Relaxed structures from a DFT study of a Si vacancy near the interface of Si3N4 on Si(001)

They can include metastable forms and reference structures, such as a clean host or a free molecule. Learned potentials proposed many of the starting structures, and made any amorphous part.

A periodic cell (H18N72Si162, charge +2), relaxed in r2SCAN:
252
Lattice="11.5491 0 0 0 11.5491 0 0.5542 0.4135 28.1478" pbc="T T T"
H 2.404 7.851 0.025
Si 6.553 8.963 0.011
N 6.544 10.656 0.077
N 0.115 4.471 0.476
N 4.162 0.184 0.56
Si 9.716 0.406 0.7
N 4.076 3.902 0.659
H 0.538 5.338 0.809
Si 9.719 8.441 0.946
Si 9.845 4.483 1.016
Si 2.659 11.087 0.972
Si 5.773 3.852 1.243
Si 0.805 2.869 1.344
Si 2.896 7.78 1.431
Si 5.712 11.456 1.403
Si 5.276 7.892 1.594
Si 2.937 3.654 2.029
Si 10.049 2.333 2.076
Si 9.873 6.378 2.368
Si 9.655 10.216 2.443
Si 6.16 1.98 2.559
Si 5.99 5.884 2.558
Si 2.339 5.88 2.747
Si 2.173 9.683 2.728
Si 5.785 9.756 2.946
Si 8.212 2.188 3.771
Si 4.16 2.358 3.797
Si 0.226 6.059 3.821
Si 7.986 6.113 3.8
Si 0.08 10.076 3.811
Si 7.887 9.925 3.97
Si 4.204 6.042 4.124
Si 3.926 9.942 4.249
Si 8.032 4.138 5.135
Si 0.198 0.477 5.244
Si 0.239 4.025 5.192
Si 0.194 8.036 5.197
Si 7.957 0.34 5.257
Si 3.935 0.464 5.296
Si 7.93 7.968 5.26
Si 4.173 4.101 5.383
Si 4.065 7.963 5.456
Si 9.861 0.284 6.64
Si 5.971 0.381 6.574
Si 2.141 4.092 6.586
Si 6.139 4.125 6.615
Si 9.899 4.117 6.572
Si 2.068 7.957 6.645
Si 9.855 7.962 6.605
Si 2.05 0.333 6.671
Si 6.045 7.99 6.677
Si 6 9.95 7.949
Si 2.099 2.237 8.028
Si 6.031 2.239 8.005
Si 9.84 2.228 7.983
Si 2.096 6.019 7.968
Si 6.037 6.042 7.986
Si 9.865 6.036 7.97
Si 2.116 9.886 7.981
Si 9.853 9.871 7.993
Si 4.063 2.227 9.322
Si 4.059 6.027 9.29
Si 7.939 6.034 9.347
Si 4.064 9.864 9.307
Si 7.905 9.879 9.342
Si 0.186 2.227 9.38
Si 7.941 2.22 9.365
Si 0.213 6.008 9.357
Si 0.219 9.842 9.369
Si 4.055 0.256 10.616
Si 7.929 0.268 10.657
Si 11.754 0.253 10.659
Si 4.035 4.143 10.694
Si 7.909 4.144 10.742
Si 4.051 7.922 10.695
Si 7.895 7.925 10.735
Si 11.753 4.135 10.765
Si 0.22 7.899 10.754
Si 9.838 0.182 12.001
Si 2.143 0.26 11.977
Si 5.976 0.277 11.951
Si 2.148 4.137 12.111
Si 5.941 4.145 12.062
Si 9.829 4.13 12.107
Si 2.158 7.887 12.125
Si 5.946 7.886 12.105
Si 9.824 7.858 12.102
Si 9.834 2.118 13.288
Si 5.9 2.18 13.329
Si 2.102 9.902 13.339
Si 5.997 9.916 13.291
Si 2.171 2.155 13.365
Si 9.824 9.808 13.373
Si 2.168 5.983 13.608
Si 5.901 5.967 13.568
Si 9.821 5.98 13.592
Si 7.872 2.057 14.536
Si 11.755 2.058 14.606
Si 4.067 10.045 14.587
Si 7.882 9.765 14.685
Si 11.737 9.807 14.723
Si 4.043 2.223 14.804
Si 7.829 5.881 14.922
Si 11.784 5.96 14.985
Si 4.045 5.958 15.125
Si 7.86 11.746 15.92
Si 4.137 8.24 15.988
Si 11.661 11.75 16.025
Si 4.021 0.3 16.131
Si 7.873 3.774 16.082
Si 11.729 3.824 16.102
Si 7.776 7.891 16.152
Si 11.862 7.999 16.248
Si 4.001 3.829 16.578
H 9.627 9.803 17.133
Si 9.694 0.693 17.279
Si 9.804 3.169 17.273
Si 9.755 8.312 17.29
Si 2.375 8.681 17.411
Si 6.034 11.71 17.38
Si 2.004 11.791 17.411
Si 5.915 8.542 17.486
Si 6.167 3.233 17.637
Si 1.814 3.315 17.735
N 6.088 10.149 18.186
N 2.121 10.246 18.27
N 6.274 1.561 18.441
N 1.634 1.645 18.488
N 2.782 7.432 18.568
N 5.661 7.389 18.769
N 9.809 3.993 18.872
N 6.643 4.336 18.949
N 1.342 4.522 18.949
H 6.404 6.699 18.853
H 11.586 7.168 18.897
H 6.833 10.119 18.894
Si 4.188 6.822 19.427
N 11.131 9.879 19.436
Si 9.928 11.146 19.39
N 4.02 5.09 19.457
Si 1.355 7.316 19.543
Si 9.828 8.699 19.591
Si 8.223 4.051 19.652
Si 11.333 4.243 19.755
Si 1.241 10.132 19.79
Si 0.778 1.36 20.044
N 8.747 10.059 20.102
N 10.665 0.858 20.23
Si 6.404 1.674 20.196
Si 5.372 4.292 20.199
Si 2.472 4.876 20.276
H 10.041 1.644 20.376
N 7.814 2.6 20.598
N 1.622 8.717 20.568
N 5.092 2.69 20.692
N 0.502 2.917 20.659
N 1.741 6.314 20.824
H 3.98 10.197 20.846
N 1.578 11.519 20.8
N 9.299 7.738 20.96
H 6.124 8.646 20.976
N 8.374 5.03 21.068
N 4.162 7.138 21.217
N 10.94 5.056 21.269
N 5.971 0.537 21.482
Si 2.581 7.695 21.528
H 6.492 5.779 21.638
Si 8.336 9.181 21.557
N 5.775 5.067 21.702
Si 9.573 6.127 21.652
N 6.61 9.186 21.692
N 3.075 4.349 21.839
N 3.974 10.349 21.858
Si 11.23 3.475 22.034
Si 8.272 3.573 21.971
Si 4.86 1.767 22.127
Si 5.686 10.535 22.243
Si 2.64 11.429 22.201
Si 4.274 5.665 22.253
N 3.151 1.533 22.359
N 9.762 2.769 22.366
H 11.589 8.615 22.405
H 10.961 11.548 22.708
Si 2.479 3.063 22.831
N 11.298 7.898 23.061
N 2.412 7.989 23.126
N 0.792 3.018 23.218
N 8.935 9.483 23.203
N 9.216 6.394 23.381
N 7.954 3.771 23.693
N 10.844 11.475 23.72
N 8.196 0.897 23.803
N 5.418 1.999 23.794
Si 9.786 8.032 23.793
N 2.072 10.751 23.766
Si 9.069 2.373 23.863
Si 1.098 7.353 23.934
N 4.203 5.857 23.987
N 6.031 10.775 23.967
Si 9.191 11.025 24.111
N 1.354 5.72 24.166
H 4.422 7.854 24.278
Si 2.655 9.177 24.299
Si 6.566 0.84 24.38
N 3.049 3.444 24.393
Si 8.342 5.302 24.437
H 0.575 5.209 24.566
N 4.288 8.764 24.711
Si 0.735 11.43 24.673
Si 11.934 2.661 24.815
Si 2.813 5.104 24.791
N 6.986 6.233 24.931
N 10.229 2.441 25.053
Si 4.443 2.719 25.062
Si 5.46 5.531 25.104
N 1.403 8.356 25.329
Si 5.559 9.719 25.252
N 1.248 1.359 25.435
N 10.06 8.313 25.532
N 8.778 10.779 25.797
N 5.21 4.02 25.878
N 11.892 4.012 25.913
N 9.125 4.887 25.951
N 6.576 0.984 26.132
N 11.806 10.625 26.062
Si 10.241 3.658 26.214
Si 11.626 8.943 26.207
N 3.892 1.617 26.284
N 6.958 8.794 26.281
Si 8.801 9.173 26.321
Si 6.72 7.027 26.474
N 4.787 10.517 26.527
N 2.806 5.107 26.583
N 5.167 6.395 26.67
Si 2.264 1.462 26.814
Si 5.074 0.583 26.948
H 3.977 10.015 26.863
Si 8.004 11.904 26.954
Si 1.448 4.272 27.137
Si 4.437 4.918 27.2
H 10.137 3.241 27.61
Si 8.621 5.124 27.599
N 7.806 6.596 27.691
Si 11.941 10.941 27.74
N 9.051 1.289 27.809
N 1.77 2.745 27.86
N 2.078 11.594 27.871
H 7.751 3.02 28.038
N 8.838 9.011 28.05
N 11.586 9.17 27.979
N 7.454 3.998 28.116
H 8.386 7.346 28.056

A periodic cell (H18N72Si162, charge +2), relaxed in r2SCAN:
252
Lattice="11.5491 0 0 0 11.5491 0 0.5542 0.4135 28.1478" pbc="T T T"
Si 6.56 8.958 0.029
N 11.375 4.999 0.1
N 6.561 10.651 0.146
H 0.112 5.95 0.302
N 3.949 3.866 0.522
N 4.136 0.234 0.599
Si 9.779 0.319 0.794
Si 9.858 4.605 0.92
Si 9.724 8.455 0.949
Si 2.372 3.379 1.223
Si 5.574 3.804 1.218
Si 2.835 7.683 1.288
Si 2.535 11.483 1.253
Si 5.628 11.405 1.428
Si 5.218 7.832 1.526
Si 9.581 2.38 1.945
Si 2.133 5.64 2.342
Si 9.745 6.395 2.368
Si 5.874 5.811 2.492
Si 9.664 10.154 2.505
Si 5.917 1.923 2.566
Si 2.204 9.573 2.558
Si 2.041 1.664 2.875
Si 5.719 9.662 2.929
Si 0.188 6.07 3.645
Si 7.964 2.171 3.734
Si 0.159 9.858 3.724
Si 7.858 6.061 3.76
Si 3.968 5.766 3.886
Si 7.832 9.843 3.943
Si 4.053 1.908 4.043
Si 3.853 9.715 4.229
Si 0.424 0.264 5.035
Si 7.924 4.104 5.102
Si 7.957 0.267 5.2
Si 0.185 4.29 5.207
Si 0.188 7.928 5.164
Si 7.863 7.89 5.237
Si 4.058 3.915 5.282
Si 3.976 7.683 5.32
Si 4.09 0.105 5.492
Si 9.962 0.281 6.452
Si 9.816 4.071 6.511
Si 9.823 7.882 6.54
Si 2.092 4.009 6.555
Si 6.025 4.027 6.553
Si 2.049 7.836 6.61
Si 5.95 7.839 6.602
Si 2.11 0.206 6.682
Si 6.091 0.191 6.678
Si 9.858 2.161 7.896
Si 9.832 5.987 7.939
Si 9.882 9.841 7.869
Si 2.065 2.147 7.991
Si 6.009 2.147 7.972
Si 2.063 5.934 7.963
Si 5.985 5.929 7.951
Si 2.102 9.76 7.967
Si 6.012 9.762 7.962
Si 4.04 2.159 9.289
Si 7.944 2.152 9.298
Si 11.713 2.157 9.347
Si 11.724 5.931 9.337
Si 4.032 5.952 9.28
Si 7.902 5.95 9.307
Si 0.194 9.763 9.328
Si 4.059 9.785 9.294
Si 7.946 9.778 9.291
Si 4.036 0.191 10.589
Si 7.918 0.193 10.592
Si 11.735 0.182 10.621
Si 4.02 4.071 10.678
Si 7.911 4.066 10.705
Si 11.736 4.063 10.745
Si 7.918 7.848 10.702
Si 11.747 7.833 10.731
Si 4.034 7.855 10.682
Si 5.971 0.228 11.912
Si 2.122 0.209 11.952
Si 5.94 4.088 12.032
Si 9.817 11.675 11.963
Si 2.133 4.085 12.094
Si 9.817 4.073 12.091
Si 2.141 7.839 12.109
Si 5.951 7.841 12.072
Si 9.818 7.79 12.1
Si 2.16 2.107 13.348
Si 5.898 2.131 13.305
Si 9.822 2.061 13.266
Si 2.087 9.86 13.324
Si 5.993 9.874 13.264
Si 9.811 9.764 13.35
Si 5.908 5.924 13.539
Si 2.157 5.939 13.592
Si 9.82 5.923 13.587
Si 7.865 2.022 14.526
Si 11.744 2.027 14.592
Si 4.06 10.021 14.568
Si 7.874 9.737 14.674
Si 11.722 9.78 14.713
Si 4.039 2.196 14.785
Si 7.826 5.849 14.914
Si 11.78 5.93 14.983
Si 4.046 5.935 15.101
Si 7.858 11.72 15.918
Si 4.132 8.222 15.972
Si 11.649 11.729 16.017
Si 4.023 0.281 16.119
Si 7.875 3.745 16.073
Si 11.728 3.797 16.093
Si 7.78 7.867 16.144
Si 11.849 7.981 16.245
Si 4.006 3.81 16.565
H 9.619 9.79 17.125
Si 9.691 0.682 17.282
Si 9.806 3.159 17.278
Si 9.748 8.303 17.308
Si 2.369 8.682 17.401
Si 6.035 11.702 17.389
Si 1.998 11.79 17.403
Si 5.915 8.529 17.47
Si 6.176 3.221 17.642
Si 1.815 3.314 17.733
N 6.083 10.134 18.177
N 2.112 10.249 18.259
N 1.633 1.645 18.48
N 6.281 1.552 18.453
N 2.779 7.437 18.553
N 5.662 7.377 18.746
H 6.392 6.671 18.815
N 9.814 4 18.868
N 6.652 4.338 18.942
N 1.344 4.528 18.941
H 11.59 7.182 18.9
H 6.804 10.099 18.909
N 4.024 5.099 19.444
Si 4.187 6.832 19.415
N 11.132 9.893 19.444
Si 9.929 11.159 19.403
Si 1.359 7.332 19.543
Si 9.821 8.718 19.617
Si 8.232 4.069 19.661
Si 11.338 4.253 19.759
Si 1.246 10.149 19.794
Si 0.787 1.371 20.051
N 8.747 10.084 20.124
N 10.672 0.877 20.223
Si 6.419 1.686 20.216
Si 5.377 4.303 20.193
Si 2.477 4.891 20.27
H 10.05 1.661 20.387
N 7.828 2.621 20.606
N 1.636 8.733 20.555
N 5.108 2.705 20.702
N 0.511 2.93 20.661
N 1.75 6.332 20.821
N 1.594 11.537 20.808
H 4.006 10.229 20.887
N 9.298 7.768 20.991
N 8.392 5.053 21.076
H 6.119 8.654 21.069
N 4.166 7.168 21.196
N 10.951 5.069 21.273
N 5.997 0.566 21.514
Si 2.587 7.723 21.53
H 6.51 5.8 21.614
Si 8.347 9.223 21.599
N 5.785 5.096 21.681
Si 9.591 6.153 21.676
N 6.623 9.223 21.749
N 3.089 4.371 21.825
N 3.992 10.391 21.896
Si 11.245 3.486 22.044
Si 8.291 3.595 21.983
Si 4.885 1.798 22.157
Si 4.285 5.696 22.229
Si 2.655 11.47 22.228
Si 5.703 10.577 22.298
N 3.171 1.571 22.369
N 9.775 2.783 22.381
H 11.59 8.73 22.455
Si 2.495 3.099 22.837
H 11.019 11.571 22.804
N 11.303 7.963 23.052
N 2.416 8.064 23.119
N 0.809 3.026 23.223
N 8.96 9.547 23.241
N 9.261 6.425 23.413
N 7.974 3.813 23.698
N 5.432 2.033 23.828
Si 9.808 8.085 23.821
N 2.096 10.829 23.808
N 10.887 11.528 23.815
N 8.213 0.946 23.865
Si 9.089 2.42 23.894
N 4.205 5.927 23.943
Si 1.103 7.413 23.924
N 6.047 10.83 24.019
N 1.345 5.771 24.097
Si 9.224 11.089 24.179
H 4.438 7.92 24.268
Si 2.665 9.235 24.315
N 3.06 3.51 24.388
Si 6.583 0.889 24.453
H 0.57 5.26 24.503
Si 8.356 5.337 24.459
N 4.295 8.819 24.72
Si 11.965 2.723 24.843
Si 2.805 5.182 24.758
Si 0.797 11.523 24.766
N 7.005 6.297 24.905
N 10.252 2.505 25.076
Si 4.445 2.782 25.073
Si 5.467 5.615 25.055
N 1.408 8.405 25.326
Si 5.55 9.777 25.294
N 1.271 1.466 25.549
N 10.087 8.39 25.553
N 5.213 4.111 25.827
N 11.927 4.063 25.913
N 8.819 10.857 25.878
N 9.081 4.89 25.999
N 11.894 10.681 26.137
N 6.584 1.029 26.216
Si 10.28 3.733 26.229
Si 11.661 9.001 26.243
N 3.908 1.716 26.326
N 6.978 8.847 26.29
Si 8.82 9.231 26.348
N 2.789 5.299 26.51
Si 6.735 7.079 26.456
N 5.175 6.48 26.627
N 4.77 10.577 26.558
Si 2.289 1.689 26.943
Si 5.031 0.64 27.015
H 4.014 10.056 26.983
Si 4.404 5.016 27.111
Si 8.005 11.945 27.052
Si 1.396 4.536 27.17
H 10.21 3.278 27.618
Si 8.521 5.101 27.642
N 7.775 6.614 27.699
Si 12.041 11.009 27.803
H 7.503 3.024 27.902
N 9.091 1.302 27.955
N 2.009 3.133 27.972
H 8.407 7.333 28.037
H 2.993 8.285 28.012
N 11.623 9.206 28.021
N 2.044 11.845 28.002
N 7.315 3.996 28.132
N 8.848 9.018 28.064

A periodic cell (H18N72Si162, charge +2), relaxed in r2SCAN:
252
Lattice="11.5491 0 0 0 11.5491 0 0.5542 0.4135 28.1478" pbc="T T T"
N 6.938 3.605 0
Si 6.558 9.001 0.012
N 6.564 10.697 0.115
N 0.045 4.868 0.22
H 0.42 5.808 0.287
N 4.147 0.285 0.595
Si 9.802 0.098 0.676
N 4.108 3.903 0.671
Si 9.738 8.506 0.913
Si 10.061 4.647 1.064
Si 2.482 11.538 1.116
Si 5.792 3.862 1.259
Si 1.264 2.067 1.448
Si 2.895 7.785 1.365
Si 5.662 11.493 1.408
Si 5.268 7.905 1.566
Si 2.937 3.638 2.005
Si 9.85 6.535 2.378
Si 5.977 5.908 2.546
Si 9.673 10.221 2.541
Si 6.226 1.987 2.565
Si 2.23 9.729 2.583
Si 10.588 2.844 2.731
Si 2.308 5.878 2.655
Si 5.75 9.767 2.926
Si 0.22 6.21 3.749
Si 0.164 9.947 3.74
Si 8.28 2.231 3.765
Si 4.22 2.384 3.784
Si 7.963 6.148 3.786
Si 7.836 9.938 3.977
Si 4.154 6.049 4.073
Si 3.883 9.932 4.217
Si 11.567 4.102 4.854
Si 7.957 4.163 5.122
Si 7.938 0.372 5.229
Si 3.953 0.464 5.237
Si 0.201 8.03 5.231
Si 4.122 4.117 5.349
Si 7.9 7.979 5.263
Si 4.044 7.959 5.421
Si 0.194 11.546 5.427
Si 1.998 4.039 6.382
Si 9.849 4.14 6.493
Si 5.955 0.385 6.558
Si 6.07 4.147 6.603
Si 2.074 7.944 6.647
Si 9.832 7.963 6.594
Si 2.113 0.314 6.679
Si 9.793 0.269 6.662
Si 6.01 7.994 6.665
Si 9.836 2.259 7.938
Si 2.035 5.941 7.869
Si 9.842 6.021 7.937
Si 5.982 9.954 7.933
Si 2.036 2.264 7.955
Si 6.001 2.251 7.977
Si 6.003 6.049 7.977
Si 2.111 9.85 8.001
Si 9.832 9.838 8.012
Si 3.999 6 9.235
Si 4.016 2.241 9.269
Si 7.924 2.229 9.326
Si 0.193 6.003 9.319
Si 7.915 6.03 9.321
Si 4.062 9.87 9.313
Si 7.873 9.88 9.343
Si 11.71 2.232 9.355
Si 0.205 9.847 9.373
Si 4.025 0.276 10.593
Si 7.912 0.282 10.637
Si 11.735 0.264 10.648
Si 4.008 4.139 10.669
Si 7.893 4.142 10.72
Si 11.735 4.138 10.744
Si 4.014 7.897 10.66
Si 7.88 7.914 10.719
Si 11.755 7.885 10.736
Si 5.953 0.292 11.929
Si 9.818 0.19 11.989
Si 2.123 0.269 11.97
Si 5.921 4.14 12.038
Si 2.128 4.136 12.096
Si 9.811 4.13 12.09
Si 2.139 7.887 12.115
Si 5.919 7.877 12.076
Si 9.808 7.854 12.088
Si 9.819 2.122 13.281
Si 5.885 2.184 13.322
Si 2.086 9.905 13.328
Si 5.973 9.916 13.262
Si 2.156 2.161 13.362
Si 9.81 9.809 13.358
Si 2.155 5.981 13.599
Si 5.887 5.962 13.55
Si 9.808 5.976 13.582
Si 7.858 2.062 14.533
Si 11.739 2.062 14.605
Si 4.053 10.048 14.578
Si 7.862 9.767 14.665
Si 11.721 9.808 14.715
Si 4.031 2.227 14.802
Si 7.816 5.88 14.913
Si 11.77 5.959 14.979
Si 4.035 5.957 15.117
Si 7.851 11.746 15.913
Si 4.129 8.241 15.978
Si 11.65 11.75 16.021
Si 4.015 0.302 16.128
Si 7.866 3.776 16.084
Si 11.721 3.825 16.105
Si 7.77 7.894 16.14
Si 11.852 8 16.243
Si 3.998 3.828 16.583
H 9.619 9.801 17.134
Si 9.685 0.688 17.282
Si 9.798 3.169 17.281
Si 9.747 8.31 17.293
Si 2.37 8.676 17.408
Si 6.031 11.712 17.384
Si 1.996 11.788 17.407
Si 5.909 8.539 17.478
Si 6.17 3.23 17.652
Si 1.81 3.315 17.739
N 6.082 10.146 18.178
N 2.113 10.242 18.262
N 1.627 1.642 18.483
N 6.28 1.557 18.452
N 2.781 7.427 18.563
N 5.656 7.381 18.752
N 9.804 3.988 18.88
H 6.409 6.705 18.855
H 11.589 7.17 18.901
H 6.814 10.113 18.9
N 6.646 4.329 18.964
N 1.342 4.518 18.954
Si 4.19 6.813 19.426
N 11.131 9.872 19.439
Si 9.926 11.138 19.398
N 4.023 5.08 19.458
Si 1.359 7.314 19.548
Si 9.825 8.693 19.602
Si 8.224 4.046 19.676
Si 11.333 4.238 19.763
Si 1.243 10.129 19.792
Si 0.779 1.356 20.048
N 8.745 10.053 20.111
N 10.666 0.852 20.231
Si 6.411 1.669 20.215
Si 5.371 4.284 20.214
Si 2.477 4.872 20.285
H 10.043 1.636 20.391
N 7.817 2.599 20.623
N 1.634 8.716 20.569
N 5.095 2.682 20.704
N 0.5 2.911 20.662
N 1.748 6.312 20.826
N 1.587 11.518 20.797
H 4.012 10.199 20.856
N 9.297 7.732 20.971
H 6.104 8.625 21.039
N 8.378 5.027 21.089
N 4.173 7.133 21.214
N 10.946 5.053 21.274
N 5.981 0.531 21.499
Si 2.594 7.693 21.53
Si 8.335 9.176 21.572
N 5.777 5.061 21.713
H 6.502 5.765 21.652
Si 9.581 6.122 21.67
N 6.613 9.186 21.722
N 3.081 4.348 21.847
N 3.988 10.343 21.868
Si 11.239 3.473 22.045
Si 8.279 3.575 22.003
Si 4.873 1.762 22.148
Si 2.651 11.423 22.202
Si 4.281 5.664 22.276
Si 5.695 10.538 22.277
N 3.163 1.526 22.373
N 9.772 2.769 22.386
H 11.609 8.627 22.438
H 10.943 11.56 22.692
Si 2.491 3.061 22.846
N 11.31 7.887 23.064
N 2.429 7.962 23.131
N 0.802 3.017 23.221
N 8.941 9.48 23.213
N 9.236 6.387 23.4
N 7.982 3.78 23.731
N 2.066 10.722 23.745
N 10.838 11.475 23.704
N 8.202 0.904 23.815
N 5.444 2.007 23.804
Si 9.795 8.027 23.798
Si 9.085 2.376 23.89
Si 1.111 7.322 23.934
N 4.225 5.857 24.012
N 6.032 10.787 24.006
Si 9.192 11.031 24.114
N 1.366 5.697 24.198
Si 2.656 9.16 24.3
Si 6.581 0.852 24.419
N 3.075 3.442 24.397
H 4.425 7.847 24.356
Si 8.387 5.302 24.493
H 0.604 5.196 24.648
Si 0.734 11.407 24.644
N 4.284 8.778 24.744
Si 11.947 2.648 24.821
Si 2.83 5.09 24.832
N 7.028 6.232 24.974
N 10.237 2.438 25.086
Si 4.468 2.726 25.069
Si 5.493 5.536 25.126
N 1.408 8.331 25.323
Si 5.552 9.734 25.296
N 1.263 1.328 25.381
N 10.052 8.309 25.535
N 8.787 10.798 25.806
N 5.244 4.02 25.888
N 11.949 3.957 25.939
N 9.186 4.904 26.013
N 11.8 10.591 26.029
N 6.611 1.019 26.179
Si 10.297 3.661 26.25
Si 11.624 8.907 26.185
N 3.911 1.613 26.262
N 6.975 8.796 26.306
Si 8.8 9.187 26.318
Si 6.761 7.015 26.519
N 2.835 5.077 26.609
N 4.831 10.533 26.596
N 5.202 6.392 26.698
Si 2.271 1.446 26.755
H 3.994 10.084 26.943
Si 5.078 0.614 27.01
Si 8.038 11.92 26.99
Si 1.438 4.308 27.236
Si 4.457 4.911 27.211
H 10.142 3.237 27.646
Si 8.702 5.127 27.688
N 7.862 6.601 27.737
Si 0.546 10.862 27.681
N 2.142 11.564 27.784
N 9.193 1.176 27.894
N 1.765 2.722 27.854
N 8.856 9.066 28.049
N 11.641 9.125 27.962
H 7.747 3.038 28.052
H 8.411 7.365 28.115
H 2.998 8.262 28.095
